Relaxed structures: F-43m BAs(100) on Pnnm CaBr2(100)

8 cells of BAs(100) on 3 of CaBr2(100), with [01-1] along [010]; the film is strained by +2.0% and −3.9% in the plane and +0.6% along its normal. The learned potential PET-MAD placed the film on the substrate, for up to three pairs of terminations. DFT then relaxed up to 6 Å on each side of the interface, with the rest of the substrate held and the rest of the film rigid, and the same atoms of each slab alone.

The interface (80 As, 80 B, 36 Br and 18 Ca atoms), relaxed in r2SCAN+rVV10:
214
Lattice="0 6.8963 0 -12.9992 0 0 0 0 57.6" pbc="T T F"
Br -8.667 2.898 6.527
Br -4.333 2.898 6.527
Br 0 2.898 6.527
Ca -10.832 3.378 8.24
Ca -6.499 3.378 8.24
Ca -2.166 3.378 8.24
Br -10.834 0.948 9.801
Br -6.501 0.948 9.801
Br -2.168 0.948 9.801
Br -8.666 4.471 9.883
Br -4.333 4.471 9.883
Br 0 4.471 9.883
Ca -8.668 6.867 11.472
Ca -4.335 6.867 11.472
Ca -0.002 6.867 11.472
Br -10.833 5.697 12.966
Br -6.5 5.697 12.966
Br -2.167 5.697 12.966
Br -8.666 2.249 13.293
Br -4.333 2.249 13.293
Br 0 2.249 13.293
Ca -10.833 3.448 14.778
Ca -6.5 3.448 14.778
Ca -2.167 3.448 14.778
Br -8.666 4.648 16.263
Br -4.333 4.648 16.263
Br 0 4.648 16.263
Br -10.833 1.199 16.59
Br -6.5 1.199 16.59
Br -2.167 1.199 16.59
Ca -8.666 0 18.076
Ca -4.333 0 18.076
Ca 0 0 18.076
Br -10.833 5.697 19.561
Br -6.5 5.697 19.561
Br -2.167 5.697 19.561
Br -8.666 2.249 19.888
Br -4.333 2.249 19.888
Br 0 2.249 19.888
Ca -6.497 3.427 21.329
Ca -10.856 3.425 21.407
Ca -2.144 3.436 21.418
Br -6.471 0.94 22.828
Br -10.877 0.92 22.932
Br -2.166 0.921 22.907
Br -8.649 4.434 22.929
Br -4.361 4.44 22.975
Br -12.984 4.492 23.123
Ca -8.6 0.042 24.455
Ca -4.388 0.051 24.524
Ca -0.04 0.216 24.74
Br -6.53 5.321 25.993
Br -2.512 5.279 25.997
Br -10.157 5.291 26.222
As -1.542 1.928 26.643
As -11.413 1.871 26.724
As -8.129 1.89 26.672
As -4.853 1.864 26.722
B -9.735 2.075 27.84
B -6.508 2.085 27.832
B -3.189 2.092 27.803
B -0.01 2.033 27.926
B -9.071 5.458 28.024
B -7.275 5.47 27.963
B -2.421 5.477 28.072
B -0.745 5.484 28.434
As -6.541 0.29 28.999
As -3.178 0.314 28.998
As -6.542 3.774 29.035
As -3.175 3.763 29.042
As -12.989 0.33 29.14
As -9.698 0.296 29.05
As -12.985 3.74 29.117
As -9.684 3.747 29.092
B -4.861 0.284 30.195
B -4.859 3.811 30.212
B -11.33 0.283 30.289
B -8.099 0.367 30.315
B -8.094 3.714 30.345
B -11.332 3.793 30.287
B -1.631 0.346 30.359
B -1.62 3.728 30.364
As -4.856 2.043 31.409
As -4.851 5.491 31.44
As -11.345 2.039 31.458
As -8.098 2.035 31.507
As -1.603 2.038 31.519
As -11.342 5.483 31.481
As -8.103 5.484 31.468
As -1.618 5.483 31.499
B -12.977 2.043 32.698
B -9.727 2.043 32.698
B -6.477 2.043 32.698
B -3.227 2.043 32.698
B -12.977 5.491 32.698
B -9.727 5.491 32.698
B -6.477 5.491 32.698
B -3.227 5.491 32.698
As -12.977 0.319 33.873
As -9.727 0.319 33.873
As -6.477 0.319 33.873
As -3.227 0.319 33.873
As -12.977 3.767 33.873
As -9.727 3.767 33.873
As -6.477 3.767 33.873
As -3.227 3.767 33.873
B -11.352 0.319 35.102
B -8.102 0.319 35.102
B -4.852 0.319 35.102
B -1.602 0.319 35.102
B -11.352 3.767 35.102
B -8.102 3.767 35.102
B -4.852 3.767 35.102
B -1.602 3.767 35.102
As -11.352 2.043 36.278
As -8.102 2.043 36.278
As -4.852 2.043 36.278
As -1.602 2.043 36.278
As -11.352 5.491 36.278
As -8.102 5.491 36.278
As -4.852 5.491 36.278
As -1.602 5.491 36.278
B -12.977 2.043 37.507
B -9.727 2.043 37.507
B -6.477 2.043 37.507
B -3.227 2.043 37.507
B -12.977 5.491 37.507
B -9.727 5.491 37.507
B -6.477 5.491 37.507
B -3.227 5.491 37.507
As -12.977 0.319 38.682
As -9.727 0.319 38.682
As -6.477 0.319 38.682
As -3.227 0.319 38.682
As -12.977 3.767 38.682
As -9.727 3.767 38.682
As -6.477 3.767 38.682
As -3.227 3.767 38.682
B -11.352 0.319 39.912
B -8.102 0.319 39.912
B -4.852 0.319 39.912
B -1.602 0.319 39.912
B -11.352 3.767 39.912
B -8.102 3.767 39.912
B -4.852 3.767 39.912
B -1.602 3.767 39.912
As -11.352 2.043 41.087
As -8.102 2.043 41.087
As -4.852 2.043 41.087
As -1.602 2.043 41.087
As -11.352 5.491 41.087
As -8.102 5.491 41.087
As -4.852 5.491 41.087
As -1.602 5.491 41.087
B -12.977 2.043 42.316
B -9.727 2.043 42.316
B -6.477 2.043 42.316
B -3.227 2.043 42.316
B -12.977 5.491 42.316
B -9.727 5.491 42.316
B -6.477 5.491 42.316
B -3.227 5.491 42.316
As -12.977 0.319 43.492
As -9.727 0.319 43.492
As -6.477 0.319 43.492
As -3.227 0.319 43.492
As -12.977 3.767 43.492
As -9.727 3.767 43.492
As -6.477 3.767 43.492
As -3.227 3.767 43.492
B -11.352 0.319 44.721
B -8.102 0.319 44.721
B -4.852 0.319 44.721
B -1.602 0.319 44.721
B -11.352 3.767 44.721
B -8.102 3.767 44.721
B -4.852 3.767 44.721
B -1.602 3.767 44.721
As -11.335 2.044 45.829
As -8.11 2.044 45.83
As -4.835 2.044 45.829
As -1.61 2.044 45.83
As -11.334 5.493 45.952
As -8.116 5.494 45.952
As -4.834 5.493 45.952
As -1.617 5.494 45.952
B -12.971 2.044 46.972
B -9.723 2.042 47.031
B -6.471 2.044 46.972
B -3.223 2.042 47.031
B -12.975 5.493 47.182
B -6.476 5.493 47.182
B -9.724 5.491 47.273
B -3.225 5.491 47.273
As -12.974 0.392 48.267
As -6.475 0.392 48.267
As -12.976 3.701 48.264
As -6.477 3.701 48.264
As -9.724 0.437 48.394
As -3.224 0.437 48.394
As -9.723 3.654 48.389
As -3.223 3.654 48.389
B -11.406 1.057 49.307
B -8.042 1.071 49.304
B -4.906 1.057 49.307
B -1.543 1.071 49.304
B -11.405 3.027 49.303
B -8.044 3.013 49.305
B -4.905 3.027 49.303
B -1.544 3.013 49.305
As -11.717 2.045 51.056
As -7.721 2.043 51.063
As -5.218 2.045 51.056
As -1.221 2.043 51.063

The strained slab of F-43m BAs(100) alone (80 As and 80 B atoms), relaxed in r2SCAN+rVV10:
160
Lattice="0 6.8963 0 -12.9992 0 0 0 0 38.4" pbc="T T F"
As -11.354 2.686 7.116
As -4.854 2.685 7.117
As -8.105 2.64 7.271
As -1.604 2.64 7.271
B -12.958 2.047 8.232
B -9.75 2.046 8.232
B -6.459 2.047 8.232
B -3.249 2.046 8.232
B -12.169 5.441 8.685
B -10.538 5.441 8.685
B -5.67 5.441 8.686
B -4.039 5.441 8.686
As -12.943 0.319 9.375
As -9.764 0.319 9.375
As -6.444 0.319 9.375
As -3.265 0.319 9.376
As -12.967 3.749 9.48
As -9.739 3.749 9.479
As -6.468 3.749 9.48
As -3.239 3.749 9.479
B -8.104 0.268 10.581
B -1.604 0.268 10.58
B -11.353 0.319 10.687
B -4.854 0.318 10.687
B -11.353 3.681 10.75
B -4.854 3.681 10.749
B -8.104 3.78 10.685
B -1.604 3.78 10.685
As -8.104 2.01 11.819
As -1.604 2.009 11.819
As -8.104 5.489 11.843
As -1.604 5.49 11.843
As -11.354 1.995 11.894
As -4.854 1.995 11.894
As -11.354 5.465 11.86
As -4.854 5.465 11.86
B -12.979 2.014 13.081
B -9.729 2.014 13.081
B -6.479 2.014 13.081
B -3.229 2.014 13.081
B -12.979 5.462 13.081
B -9.729 5.462 13.081
B -6.479 5.462 13.081
B -3.229 5.462 13.081
As -12.979 0.291 14.256
As -9.729 0.291 14.256
As -6.479 0.291 14.256
As -3.229 0.291 14.256
As -12.979 3.739 14.256
As -9.729 3.739 14.256
As -6.479 3.739 14.256
As -3.229 3.739 14.256
B -11.354 0.29 15.485
B -8.104 0.29 15.485
B -4.854 0.29 15.485
B -1.604 0.29 15.485
B -11.354 3.738 15.485
B -8.104 3.738 15.485
B -4.854 3.738 15.485
B -1.604 3.738 15.485
As -11.354 2.015 16.661
As -8.104 2.015 16.661
As -4.854 2.015 16.661
As -1.604 2.015 16.661
As -11.354 5.463 16.661
As -8.104 5.463 16.661
As -4.854 5.463 16.661
As -1.604 5.463 16.661
B -12.979 2.014 17.89
B -9.729 2.014 17.89
B -6.479 2.014 17.89
B -3.229 2.014 17.89
B -12.979 5.462 17.89
B -9.729 5.462 17.89
B -6.479 5.462 17.89
B -3.229 5.462 17.89
As -12.979 0.291 19.065
As -9.729 0.291 19.065
As -6.479 0.291 19.065
As -3.229 0.291 19.065
As -12.979 3.739 19.065
As -9.729 3.739 19.065
As -6.479 3.739 19.065
As -3.229 3.739 19.065
B -11.354 0.29 20.295
B -8.104 0.29 20.295
B -4.854 0.29 20.295
B -1.604 0.29 20.295
B -11.354 3.738 20.295
B -8.104 3.738 20.295
B -4.854 3.738 20.295
B -1.604 3.738 20.295
As -11.354 2.015 21.47
As -8.104 2.015 21.47
As -4.854 2.015 21.47
As -1.604 2.015 21.47
As -11.354 5.463 21.47
As -8.104 5.463 21.47
As -4.854 5.463 21.47
As -1.604 5.463 21.47
B -12.979 2.014 22.699
B -9.729 2.014 22.699
B -6.479 2.014 22.699
B -3.229 2.014 22.699
B -12.979 5.462 22.699
B -9.729 5.462 22.699
B -6.479 5.462 22.699
B -3.229 5.462 22.699
As -12.979 0.291 23.875
As -9.729 0.291 23.875
As -6.479 0.291 23.875
As -3.229 0.291 23.875
As -12.979 3.739 23.875
As -9.729 3.739 23.875
As -6.479 3.739 23.875
As -3.229 3.739 23.875
B -11.354 0.29 25.104
B -8.104 0.29 25.104
B -4.854 0.29 25.104
B -1.604 0.29 25.104
B -11.354 3.738 25.104
B -8.104 3.738 25.104
B -4.854 3.738 25.104
B -1.604 3.738 25.104
As -11.337 2.016 26.212
As -8.112 2.016 26.213
As -4.837 2.016 26.212
As -1.612 2.016 26.213
As -11.335 5.465 26.335
As -8.118 5.465 26.335
As -4.836 5.465 26.335
As -1.619 5.465 26.335
B -12.973 2.015 27.355
B -9.725 2.014 27.414
B -6.473 2.015 27.355
B -3.225 2.014 27.414
B -12.977 5.465 27.565
B -6.478 5.465 27.565
B -9.726 5.463 27.656
B -3.226 5.463 27.656
As -12.978 3.672 28.647
As -6.478 3.672 28.647
As -12.976 0.364 28.651
As -6.477 0.364 28.651
As -9.726 0.408 28.777
As -3.226 0.408 28.777
As -9.725 3.625 28.772
As -3.225 3.625 28.772
B -11.407 1.029 29.69
B -8.044 1.043 29.688
B -4.908 1.029 29.69
B -1.545 1.043 29.688
B -11.406 2.999 29.686
B -8.046 2.985 29.688
B -4.907 2.999 29.686
B -1.546 2.985 29.688
As -11.719 2.017 31.439
As -7.723 2.014 31.446
As -5.22 2.017 31.439
As -1.223 2.014 31.446

The interface (80 As, 80 B, 36 Br and 18 Ca atoms), relaxed in r2SCAN+rVV10:
214
Lattice="0 6.8963 0 -12.9992 0 0 0 0 57.6" pbc="T T F"
Br -8.667 2.898 6.689
Br -4.333 2.898 6.689
Br 0 2.898 6.689
Ca -10.832 3.378 8.403
Ca -6.499 3.378 8.403
Ca -2.166 3.378 8.403
Br -10.834 0.948 9.963
Br -6.501 0.948 9.963
Br -2.168 0.948 9.963
Br -8.666 4.471 10.045
Br -4.333 4.471 10.045
Br 0 4.471 10.045
Ca -8.668 6.867 11.635
Ca -4.335 6.867 11.635
Ca -0.002 6.867 11.635
Br -10.833 5.697 13.128
Br -6.5 5.697 13.128
Br -2.167 5.697 13.128
Br -8.666 2.249 13.455
Br -4.333 2.249 13.455
Br 0 2.249 13.455
Ca -10.833 3.448 14.94
Ca -6.5 3.448 14.94
Ca -2.167 3.448 14.94
Br -8.666 4.648 16.426
Br -4.333 4.648 16.426
Br 0 4.648 16.426
Br -10.833 1.199 16.753
Br -6.5 1.199 16.753
Br -2.167 1.199 16.753
Ca -8.666 0 18.238
Ca -4.333 0 18.238
Ca 0 0 18.238
Br -10.833 5.697 19.723
Br -6.5 5.697 19.723
Br -2.167 5.697 19.723
Br -8.666 2.249 20.051
Br -4.333 2.249 20.051
Br 0 2.249 20.051
Ca -10.834 3.438 21.537
Ca -6.499 3.438 21.536
Ca -2.167 3.465 21.602
Br -12.961 5.014 22.608
Br -4.374 5.014 22.608
Br -8.667 5.077 22.574
Br -10.863 1.403 23.815
Br -6.473 1.403 23.813
Br -2.169 1.454 23.817
Ca -4.257 6.697 25.007
Ca -0.082 6.698 25.008
Ca -8.668 6.838 24.97
Br -10.688 4.758 25.293
Br -6.649 4.757 25.293
Br -2.169 4.871 25.436
B -11.085 4.666 27.313
B -6.259 4.665 27.314
B -12.73 4.639 27.678
B -4.613 4.639 27.679
As -3.847 2.883 28.191
As -0.497 2.884 28.191
As -7 6.428 28.249
As -3.859 6.434 28.186
As -0.485 6.434 28.187
As -10.364 2.945 28.27
As -6.98 2.945 28.27
As -10.345 6.428 28.25
B -8.672 2.943 29.402
B -2.172 2.962 29.389
B -8.672 6.377 29.418
B -2.172 6.371 29.369
B -11.916 6.435 29.547
B -5.428 6.435 29.546
B -11.925 2.933 29.56
B -5.419 2.932 29.56
As -8.672 1.22 30.632
As -2.172 1.221 30.599
As -8.672 4.672 30.647
As -2.172 4.672 30.605
As -11.928 1.232 30.713
As -5.416 1.232 30.713
As -11.923 4.684 30.706
As -5.421 4.684 30.706
B -10.288 1.223 31.89
B -7.056 1.223 31.89
B -3.776 1.222 31.886
B -0.568 1.222 31.886
B -10.292 4.671 31.893
B -7.051 4.671 31.893
B -3.782 4.676 31.885
B -0.563 4.676 31.885
As -10.297 2.949 33.061
As -7.047 2.949 33.061
As -3.797 2.949 33.061
As -0.547 2.949 33.061
As -10.297 6.397 33.061
As -7.047 6.397 33.061
As -3.797 6.397 33.061
As -0.547 6.397 33.061
B -11.922 2.948 34.291
B -8.672 2.948 34.291
B -5.422 2.948 34.291
B -2.172 2.948 34.291
B -11.922 6.396 34.291
B -8.672 6.396 34.291
B -5.422 6.396 34.291
B -2.172 6.396 34.291
As -11.922 1.225 35.466
As -8.672 1.225 35.466
As -5.422 1.225 35.466
As -2.172 1.225 35.466
As -11.922 4.673 35.466
As -8.672 4.673 35.466
As -5.422 4.673 35.466
As -2.172 4.673 35.466
B -10.297 1.224 36.695
B -7.047 1.224 36.695
B -3.797 1.224 36.695
B -0.547 1.224 36.695
B -10.297 4.672 36.695
B -7.047 4.672 36.695
B -3.797 4.672 36.695
B -0.547 4.672 36.695
As -10.297 2.949 37.871
As -7.047 2.949 37.871
As -3.797 2.949 37.871
As -0.547 2.949 37.871
As -10.297 6.397 37.871
As -7.047 6.397 37.871
As -3.797 6.397 37.871
As -0.547 6.397 37.871
B -11.922 2.948 39.1
B -8.672 2.948 39.1
B -5.422 2.948 39.1
B -2.172 2.948 39.1
B -11.922 6.396 39.1
B -8.672 6.396 39.1
B -5.422 6.396 39.1
B -2.172 6.396 39.1
As -11.922 1.225 40.275
As -8.672 1.225 40.275
As -5.422 1.225 40.275
As -2.172 1.225 40.275
As -11.922 4.673 40.275
As -8.672 4.673 40.275
As -5.422 4.673 40.275
As -2.172 4.673 40.275
B -10.297 1.224 41.505
B -7.047 1.224 41.505
B -3.797 1.224 41.505
B -0.547 1.224 41.505
B -10.297 4.672 41.505
B -7.047 4.672 41.505
B -3.797 4.672 41.505
B -0.547 4.672 41.505
As -10.297 2.949 42.68
As -7.047 2.949 42.68
As -3.797 2.949 42.68
As -0.547 2.949 42.68
As -10.297 6.397 42.68
As -7.047 6.397 42.68
As -3.797 6.397 42.68
As -0.547 6.397 42.68
B -11.922 2.948 43.909
B -8.672 2.948 43.909
B -5.422 2.948 43.909
B -2.172 2.948 43.909
B -11.922 6.396 43.909
B -8.672 6.396 43.909
B -5.422 6.396 43.909
B -2.172 6.396 43.909
As -11.922 1.225 45.085
As -8.672 1.225 45.085
As -5.422 1.225 45.085
As -2.172 1.225 45.085
As -11.922 4.673 45.085
As -8.672 4.673 45.085
As -5.422 4.673 45.085
As -2.172 4.673 45.085
B -10.296 1.224 46.314
B -7.046 1.225 46.292
B -3.797 1.224 46.314
B -0.547 1.225 46.292
B -7.046 4.672 46.278
B -0.546 4.672 46.278
B -10.297 4.672 46.352
B -3.797 4.672 46.352
As -7.043 2.968 47.43
As -0.543 2.968 47.43
As -7.042 6.381 47.432
As -0.542 6.381 47.432
As -10.293 2.912 47.528
As -3.793 2.912 47.528
As -10.292 6.436 47.531
As -3.792 6.436 47.531
B -11.966 2.83 48.696
B -8.619 2.831 48.696
B -5.467 2.83 48.696
B -2.12 2.831 48.696
B -11.967 6.518 48.697
B -8.617 6.52 48.695
B -5.468 6.518 48.697
B -2.117 6.52 48.695
As -11.97 4.678 49.826
As -8.62 4.68 49.826
As -5.47 4.678 49.826
As -2.12 4.68 49.826
As -12.242 1.225 50.022
As -8.345 1.227 50.017
As -5.743 1.225 50.022
As -1.845 1.227 50.017
B -10.296 4.645 50.74
B -3.796 4.645 50.74
B -7.046 4.567 50.969
B -0.546 4.567 50.969

The strained slab of F-43m BAs(100) alone (80 As and 80 B atoms), relaxed in r2SCAN+rVV10:
160
Lattice="0 6.8963 0 -12.9992 0 0 0 0 38.4" pbc="T T F"
B -12.749 4.664 7.485
B -11.098 4.663 7.483
B -6.25 4.664 7.485
B -4.599 4.663 7.485
As -10.344 2.909 8.103
As -7.003 2.909 8.103
As -3.846 2.909 8.104
As -0.502 2.909 8.104
As -10.346 6.418 8.102
As -7.004 6.418 8.104
As -3.846 6.418 8.104
As -0.503 6.418 8.104
B -8.674 2.949 9.281
B -2.174 2.95 9.28
B -8.675 6.377 9.28
B -2.174 6.377 9.281
B -11.922 2.938 9.438
B -5.425 2.938 9.438
B -11.923 6.388 9.438
B -5.425 6.388 9.438
As -8.674 1.215 10.507
As -2.174 1.215 10.507
As -8.674 4.663 10.512
As -2.175 4.663 10.514
As -11.924 1.215 10.586
As -5.424 1.215 10.586
As -11.924 4.663 10.607
As -5.425 4.663 10.607
B -10.287 1.215 11.771
B -7.062 1.215 11.772
B -3.787 1.215 11.771
B -0.561 1.215 11.772
B -10.287 4.663 11.783
B -7.061 4.663 11.783
B -3.789 4.663 11.783
B -0.56 4.663 11.783
As -10.299 2.939 12.951
As -7.049 2.939 12.951
As -3.8 2.939 12.951
As -0.55 2.939 12.951
As -10.299 6.387 12.951
As -7.049 6.387 12.951
As -3.8 6.387 12.951
As -0.55 6.387 12.951
B -11.924 2.938 14.181
B -8.674 2.938 14.181
B -5.424 2.938 14.181
B -2.175 2.938 14.181
B -11.924 6.386 14.181
B -8.674 6.386 14.181
B -5.424 6.386 14.181
B -2.175 6.386 14.181
As -11.924 1.215 15.356
As -8.674 1.215 15.356
As -5.424 1.215 15.356
As -2.175 1.215 15.356
As -11.924 4.663 15.356
As -8.674 4.663 15.356
As -5.424 4.663 15.356
As -2.175 4.663 15.356
B -10.299 1.214 16.585
B -7.049 1.214 16.585
B -3.799 1.214 16.585
B -0.55 1.214 16.585
B -10.299 4.662 16.585
B -7.049 4.662 16.585
B -3.799 4.662 16.585
B -0.55 4.662 16.585
As -10.299 2.939 17.761
As -7.049 2.939 17.761
As -3.8 2.939 17.761
As -0.55 2.939 17.761
As -10.299 6.387 17.761
As -7.049 6.387 17.761
As -3.8 6.387 17.761
As -0.55 6.387 17.761
B -11.924 2.938 18.99
B -8.674 2.938 18.99
B -5.424 2.938 18.99
B -2.175 2.938 18.99
B -11.924 6.386 18.99
B -8.674 6.386 18.99
B -5.424 6.386 18.99
B -2.175 6.386 18.99
As -11.924 1.215 20.165
As -8.674 1.215 20.165
As -5.424 1.215 20.165
As -2.175 1.215 20.165
As -11.924 4.663 20.165
As -8.674 4.663 20.165
As -5.424 4.663 20.165
As -2.175 4.663 20.165
B -10.299 1.214 21.395
B -7.049 1.214 21.395
B -3.799 1.214 21.395
B -0.55 1.214 21.395
B -10.299 4.662 21.395
B -7.049 4.662 21.395
B -3.799 4.662 21.395
B -0.55 4.662 21.395
As -10.299 2.939 22.57
As -7.049 2.939 22.57
As -3.8 2.939 22.57
As -0.55 2.939 22.57
As -10.299 6.387 22.57
As -7.049 6.387 22.57
As -3.8 6.387 22.57
As -0.55 6.387 22.57
B -11.924 2.938 23.799
B -8.674 2.938 23.799
B -5.424 2.938 23.799
B -2.175 2.938 23.799
B -11.924 6.386 23.799
B -8.674 6.386 23.799
B -5.424 6.386 23.799
B -2.175 6.386 23.799
As -11.924 1.215 24.975
As -8.674 1.215 24.975
As -5.424 1.215 24.975
As -2.175 1.215 24.975
As -11.924 4.663 24.975
As -8.674 4.663 24.975
As -5.424 4.663 24.975
As -2.175 4.663 24.975
B -10.298 1.214 26.204
B -7.049 1.215 26.182
B -3.799 1.214 26.204
B -0.549 1.215 26.182
B -10.299 4.662 26.242
B -7.048 4.661 26.168
B -3.8 4.662 26.242
B -0.549 4.661 26.168
As -7.045 2.958 27.32
As -0.546 2.958 27.32
As -7.044 6.371 27.322
As -0.544 6.371 27.322
As -10.295 2.901 27.418
As -3.796 2.901 27.418
As -10.294 6.426 27.421
As -3.795 6.426 27.421
B -11.969 2.82 28.586
B -8.621 2.821 28.586
B -5.469 2.82 28.586
B -2.122 2.821 28.586
B -11.969 6.508 28.587
B -8.619 6.509 28.585
B -5.47 6.508 28.587
B -2.119 6.509 28.585
As -11.972 4.668 29.716
As -8.622 4.67 29.716
As -5.472 4.668 29.716
As -2.122 4.67 29.716
As -12.244 1.215 29.912
As -8.347 1.217 29.907
As -5.745 1.215 29.912
As -1.847 1.217 29.907
B -10.298 4.635 30.63
B -3.798 4.635 30.63
B -7.048 4.556 30.859
B -0.548 4.556 30.859
